Relaxed crystal structures

Lu2Cu2O5 (Pna21), relaxed in HSE06:
{"group": "Pna2_1", "cell": {"a": 10.717, "b": 3.42, "c": 12.374}, "sites": [["Lu", "4a", 0.042, 0.2237, 0], ["Lu", "4a", 0.2081, 0.2239, 0.3285], ["Cu", "4a", 0.011, 0.3382, 0.7169], ["Cu", "4a", 0.2388, 0.1583, 0.6119], ["O", "4a", 0.0709, 0.2753, 0.5667], ["O", "4a", 0.0758, 0.7297, 0.3563], ["O", "4a", 0.1247, 0.3277, 0.1643], ["O", "4a", 0.1789, 0.2206, 0.7623], ["O", "4a", 0.1743, 0.7247, 0.9725]]}

CuCrO4 (Cmcm), relaxed in HSE06:
{"group": "Cmcm", "cell": {"a": 5.394, "b": 9.134, "c": 5.922}, "sites": [["Cu", "4a", 0, 0, 0], ["Cr", "4c", 0, 0.3694, 0.25], ["O", "8f", 0, 0.2698, 0.0355], ["O", "8g", 0.2377, 0.9757, 0.25]]}

Cu6MoO8 (Pm-3), relaxed in HSE06:
{"group": "Pm-3", "cell": {"a": 5.447}, "sites": [["Cu", "6f", 0.253, 0, 0.5], ["Mo", "1a", 0, 0, 0], ["O", "8i", 0.2294, 0.2294, 0.2294]]}

Cu2MoO4 (I41/amd), relaxed in HSE06:
{"group": "I4_1/amd", "origin": 2, "cell": {"a": 6.459, "c": 11.672}, "sites": [["Cu", "8e", 0, 0.25, 0.2176], ["Mo", "4a", 0, 0.75, 0.125], ["O", "16h", 0, 0.0315, 0.7854]]}

Li2MoO4 (Fddd), no spin, relaxed in HSE06:
{"group": "Fddd", "origin": 2, "cell": {"a": 5.081, "b": 10.317, "c": 16.495}, "sites": [["Li", "16g", 0.125, 0.125, 0.4984], ["Mo", "8a", 0.125, 0.125, 0.125], ["O", "32h", 0.0788, 0.2813, 0.4376]]}

Cu3(AsO4)2 (P-1), relaxed in HSE06:
{"group": "P-1", "cell": {"a": 5.075, "b": 5.641, "c": 6.371, "alpha": 72.39, "beta": 87.43, "gamma": 67.52}, "sites": [["Cu", "1a", 0, 0, 0], ["Cu", "2i", 0.263, 0.1968, 0.3275], ["As", "2i", 0.3591, 0.3384, 0.7859], ["O", "2i", 0.1392, 0.6484, 0.6475], ["O", "2i", 0.2164, 0.2101, 0.0204], ["O", "2i", 0.3196, 0.6673, 0.1555], ["O", "2i", 0.3824, 0.1262, 0.6352]]}

CuMoO4 (P-1), relaxed in HSE06:
{"group": "P-1", "cell": {"a": 6.263, "b": 8.215, "c": 9.89, "alpha": 105.78, "beta": 102.77, "gamma": 94.69}, "sites": [["Cu", "2i", 0.0719, 0.4738, 0.1659], ["Cu", "2i", 0.2169, 0.2392, 0.9311], ["Cu", "2i", 0.4059, 0.8063, 0.495], ["Mo", "2i", 0.0832, 0.123, 0.3889], ["Mo", "2i", 0.2828, 0.878, 0.149], ["Mo", "2i", 0.4365, 0.4633, 0.7239], ["O", "2i", 0.0028, 0.0744, 0.7712], ["O", "2i", 0.0417, 0.2755, 0.3072], ["O", "2i", 0.063, 0.7009, 0.0248], ["O", "2i", 0.1373, 0.8907, 0.5288], ["O", "2i", 0.2021, 0.4532, 0.7935], ["O", "2i", 0.2865, 0.0168, 0.0526], ["O", "2i", 0.2963, 0.6515, 0.3048], ["O", "2i", 0.3156, 0.2465, 0.5554], ["O", "2i", 0.3492, 0.4088, 0.1149], ["O", "2i", 0.3724, 0.0304, 0.344], ["O", "2i", 0.398, 0.5999, 0.6243], ["O", "2i", 0.4768, 0.2159, 0.8596]]}

Na4CuO3 (Cc), relaxed in HSE06:
{"group": "Cc", "cell": {"a": 11.104, "b": 5.705, "c": 8.062, "beta": 113.92}, "sites": [["Na", "4a", 0, 0.1543, 0], ["Na", "4a", 0.0947, 0.2821, 0.718], ["Na", "4a", 0.1737, 0.1665, 0.4051], ["Na", "4a", 0.4031, 0.1476, 0.8066], ["Cu", "4a", 0.2671, 0.3572, 0.1208], ["O", "4a", 0.1018, 0.4921, 0.9787], ["O", "4a", 0.22, 0.0536, 0.1638], ["O", "4a", 0.432, 0.4937, 0.2068]]}
